Relaxed structures: P21/m TiS3(001) on P3121 Se(10-10)

5 cells of TiS3(001) on 4 of Se(10-10), with [100] along [0001]; the film is strained by +1.4% and +0.9% in the plane and −0.4% along its normal. The learned potential PET-MAD placed the film on the substrate, for up to three pairs of terminations. DFT then relaxed up to 6 Å on each side of the interface, with the rest of the substrate held and the rest of the film rigid, and the same atoms of each slab alone.

The interface (90 S, 72 Se and 30 Ti atoms), relaxed in r2SCAN+rVV10:
192
Lattice="0 5.0312 0 -17.2478 0 0 0 0 60.48" pbc="T T F"
Se -14.646 4.926 6.922
Se -10.334 4.926 6.922
Se -6.022 4.926 6.922
Se -1.71 4.926 6.922
Se -16.063 1.598 7.701
Se -11.751 1.598 7.701
Se -7.439 1.598 7.701
Se -3.127 1.598 7.701
Se -14.628 3.26 8.617
Se -10.316 3.26 8.617
Se -6.005 3.26 8.617
Se -1.692 3.26 8.617
Se -16.792 5.018 10.802
Se -12.48 5.018 10.802
Se -8.168 5.018 10.802
Se -3.856 5.018 10.802
Se -13.918 1.677 11.647
Se -9.606 1.677 11.647
Se -5.294 1.677 11.647
Se -0.982 1.677 11.647
Se -16.757 3.354 12.497
Se -12.445 3.354 12.497
Se -8.133 3.354 12.497
Se -3.821 3.354 12.497
Se -14.601 0 14.53
Se -10.289 0 14.53
Se -5.977 0 14.53
Se -1.665 0 14.53
Se -16.074 1.677 15.381
Se -11.762 1.677 15.381
Se -7.45 1.677 15.381
Se -3.138 1.677 15.381
Se -14.601 3.354 16.232
Se -10.289 3.354 16.232
Se -5.977 3.354 16.232
Se -1.665 3.354 16.232
Se -16.757 0 18.264
Se -12.445 0 18.264
Se -8.133 0 18.264
Se -3.821 0 18.264
Se -13.918 1.677 19.115
Se -9.606 1.677 19.115
Se -5.294 1.677 19.115
Se -0.982 1.677 19.115
Se -16.757 3.354 19.966
Se -12.445 3.354 19.966
Se -8.133 3.354 19.966
Se -3.821 3.354 19.966
Se -14.601 0 21.999
Se -10.289 0 21.999
Se -5.977 0 21.999
Se -1.665 0 21.999
Se -11.764 1.683 22.844
Se -16.074 1.678 22.852
Se -7.448 1.683 22.853
Se -3.134 1.677 22.865
Se -14.622 3.366 23.712
Se -10.308 3.365 23.709
Se -5.985 3.364 23.708
Se -1.674 3.364 23.711
Se -3.825 0.043 25.843
Se -16.823 0.071 25.823
Se -12.517 0.075 25.775
Se -8.142 0.056 25.774
Se -13.978 1.739 26.692
Se -9.597 1.731 26.681
Se -5.283 1.727 26.716
Se -1.03 1.744 26.724
Se -8.16 3.436 27.477
Se -16.859 3.46 27.535
Se -12.556 3.458 27.48
Se -3.861 3.432 27.553
S -15.902 0.102 30.529
S -5.595 0.108 30.528
S -2.129 0.106 30.506
S -15.934 2.137 30.547
S -12.486 2.132 30.545
S -9.035 2.14 30.547
S -5.587 2.144 30.542
S -2.133 2.141 30.54
S -12.456 0.099 30.571
S -9.034 0.106 30.564
Ti -14.201 1.118 32.04
Ti -10.749 1.128 32.05
Ti -7.304 1.123 32.038
Ti -3.859 1.114 32.021
Ti -0.408 1.109 32.022
S -14.204 3.637 32.925
S -10.753 3.64 32.929
S -7.303 3.64 32.925
S -3.855 3.637 32.919
S -0.406 3.635 32.919
S -15.933 1.117 33.79
S -12.481 1.122 33.801
S -9.026 1.122 33.803
S -5.575 1.119 33.792
S -2.13 1.116 33.784
Ti -15.928 3.639 34.682
Ti -12.479 3.639 34.682
Ti -9.029 3.639 34.682
Ti -5.58 3.639 34.682
Ti -2.13 3.639 34.682
S -14.204 2.613 36.161
S -10.754 2.613 36.161
S -7.305 2.613 36.161
S -3.855 2.613 36.161
S -0.406 2.613 36.161
S -14.204 4.643 36.188
S -10.754 4.643 36.188
S -7.305 4.643 36.188
S -3.855 4.643 36.188
S -0.405 4.643 36.188
S -15.929 1.262 39.226
S -12.479 1.262 39.226
S -9.03 1.262 39.226
S -5.58 1.262 39.226
S -2.13 1.262 39.226
S -15.928 3.292 39.252
S -12.479 3.292 39.252
S -9.029 3.292 39.252
S -5.58 3.292 39.252
S -2.13 3.292 39.252
Ti -14.204 2.267 40.731
Ti -10.754 2.267 40.731
Ti -7.304 2.267 40.731
Ti -3.855 2.267 40.731
Ti -0.405 2.267 40.731
S -14.204 4.786 41.623
S -10.754 4.786 41.623
S -7.304 4.786 41.623
S -3.855 4.786 41.623
S -0.405 4.786 41.623
S -15.928 2.266 42.49
S -12.479 2.266 42.49
S -9.029 2.266 42.49
S -5.58 2.266 42.49
S -2.13 2.266 42.49
Ti -15.928 4.785 43.383
Ti -12.479 4.785 43.383
Ti -9.029 4.785 43.383
Ti -5.58 4.785 43.383
Ti -2.13 4.785 43.383
S -14.204 0.758 44.889
S -10.754 0.758 44.889
S -7.305 0.758 44.889
S -3.855 0.758 44.889
S -0.405 0.758 44.889
S -14.204 3.76 44.861
S -10.754 3.76 44.861
S -7.305 3.76 44.861
S -3.855 3.76 44.861
S -0.406 3.76 44.861
S -15.929 2.409 47.926
S -12.479 2.409 47.926
S -9.03 2.409 47.926
S -5.58 2.409 47.926
S -2.13 2.409 47.926
S -15.928 4.439 47.953
S -12.479 4.439 47.953
S -9.029 4.439 47.953
S -5.58 4.439 47.953
S -2.13 4.439 47.953
Ti -14.204 3.414 49.432
Ti -10.754 3.414 49.432
Ti -7.304 3.414 49.432
Ti -3.855 3.414 49.432
Ti -0.405 3.414 49.432
S -14.203 0.898 50.321
S -10.753 0.898 50.321
S -7.303 0.898 50.321
S -3.854 0.898 50.321
S -0.404 0.898 50.321
S -15.928 3.409 51.176
S -12.479 3.409 51.176
S -9.029 3.409 51.176
S -5.579 3.409 51.176
S -2.13 3.409 51.176
Ti -15.928 0.893 52.07
Ti -12.478 0.893 52.07
Ti -9.029 0.893 52.07
Ti -5.579 0.893 52.07
Ti -2.13 0.893 52.07
S -14.199 1.91 53.558
S -10.749 1.91 53.558
S -7.3 1.91 53.558
S -3.85 1.91 53.558
S -0.4 1.91 53.558
S -14.21 4.909 53.554
S -10.76 4.909 53.554
S -7.311 4.909 53.554
S -3.861 4.909 53.554
S -0.412 4.909 53.554

The strained slab of P21/m TiS3(001) alone (90 S and 30 Ti atoms), relaxed in r2SCAN+rVV10:
120
Lattice="0 5.0312 0 -17.2478 0 0 0 0 38.4" pbc="T T F"
S -15.921 0.104 7.686
S -12.472 0.103 7.687
S -9.023 0.104 7.686
S -5.574 0.103 7.686
S -2.123 0.104 7.685
S -15.935 2.14 7.688
S -12.485 2.139 7.687
S -9.034 2.14 7.688
S -5.585 2.139 7.688
S -2.136 2.14 7.689
Ti -14.203 1.121 9.178
Ti -10.754 1.121 9.178
Ti -7.304 1.12 9.178
Ti -3.854 1.12 9.178
Ti -0.405 1.12 9.178
S -14.202 3.638 10.069
S -10.752 3.638 10.069
S -7.303 3.638 10.069
S -3.853 3.638 10.069
S -0.404 3.638 10.069
S -15.928 1.12 10.936
S -12.478 1.12 10.937
S -9.029 1.12 10.936
S -5.579 1.12 10.937
S -2.129 1.12 10.936
Ti -15.927 3.637 11.826
Ti -12.477 3.637 11.826
Ti -9.028 3.637 11.826
Ti -5.578 3.637 11.826
Ti -2.128 3.637 11.826
S -14.203 2.612 13.304
S -10.753 2.612 13.304
S -7.303 2.612 13.304
S -3.854 2.612 13.304
S -0.404 2.612 13.304
S -14.202 4.642 13.332
S -10.753 4.642 13.332
S -7.303 4.642 13.332
S -3.854 4.642 13.332
S -0.404 4.642 13.332
S -15.927 1.261 16.369
S -12.478 1.261 16.369
S -9.028 1.261 16.369
S -5.579 1.261 16.369
S -2.129 1.261 16.369
S -15.927 3.291 16.396
S -12.477 3.291 16.396
S -9.028 3.291 16.396
S -5.578 3.291 16.396
S -2.129 3.291 16.396
Ti -14.202 2.266 17.875
Ti -10.753 2.266 17.875
Ti -7.303 2.266 17.875
Ti -3.853 2.266 17.875
Ti -0.404 2.266 17.875
S -14.202 4.785 18.767
S -10.753 4.785 18.767
S -7.303 4.785 18.767
S -3.853 4.785 18.767
S -0.404 4.785 18.767
S -15.927 2.265 19.634
S -12.478 2.265 19.634
S -9.028 2.265 19.634
S -5.578 2.265 19.634
S -2.129 2.265 19.634
Ti -15.927 4.784 20.526
Ti -12.477 4.784 20.526
Ti -9.028 4.784 20.526
Ti -5.578 4.784 20.526
Ti -2.128 4.784 20.526
S -14.202 0.757 22.032
S -10.753 0.757 22.032
S -7.303 0.757 22.032
S -3.854 0.757 22.032
S -0.404 0.757 22.032
S -14.203 3.759 22.005
S -10.753 3.759 22.005
S -7.303 3.759 22.005
S -3.854 3.759 22.005
S -0.404 3.759 22.005
S -15.927 2.408 25.07
S -12.478 2.408 25.07
S -9.028 2.408 25.07
S -5.579 2.408 25.07
S -2.129 2.408 25.07
S -15.927 4.438 25.096
S -12.477 4.438 25.096
S -9.028 4.438 25.096
S -5.578 4.438 25.096
S -2.129 4.438 25.096
Ti -14.202 3.413 26.575
Ti -10.753 3.413 26.575
Ti -7.303 3.413 26.575
Ti -3.853 3.413 26.575
Ti -0.404 3.413 26.575
S -14.201 0.897 27.464
S -10.752 0.897 27.464
S -7.302 0.897 27.464
S -3.853 0.897 27.464
S -0.403 0.897 27.464
S -15.927 3.408 28.319
S -12.477 3.408 28.319
S -9.028 3.408 28.319
S -5.578 3.408 28.319
S -2.128 3.408 28.319
Ti -15.926 0.892 29.213
Ti -12.477 0.892 29.213
Ti -9.027 0.892 29.213
Ti -5.578 0.892 29.213
Ti -2.128 0.892 29.213
S -14.197 1.909 30.701
S -10.748 1.909 30.701
S -7.298 1.909 30.701
S -3.849 1.909 30.701
S -0.399 1.909 30.701
S -14.209 4.907 30.697
S -10.759 4.907 30.697
S -7.309 4.907 30.697
S -3.86 4.907 30.697
S -0.41 4.907 30.697
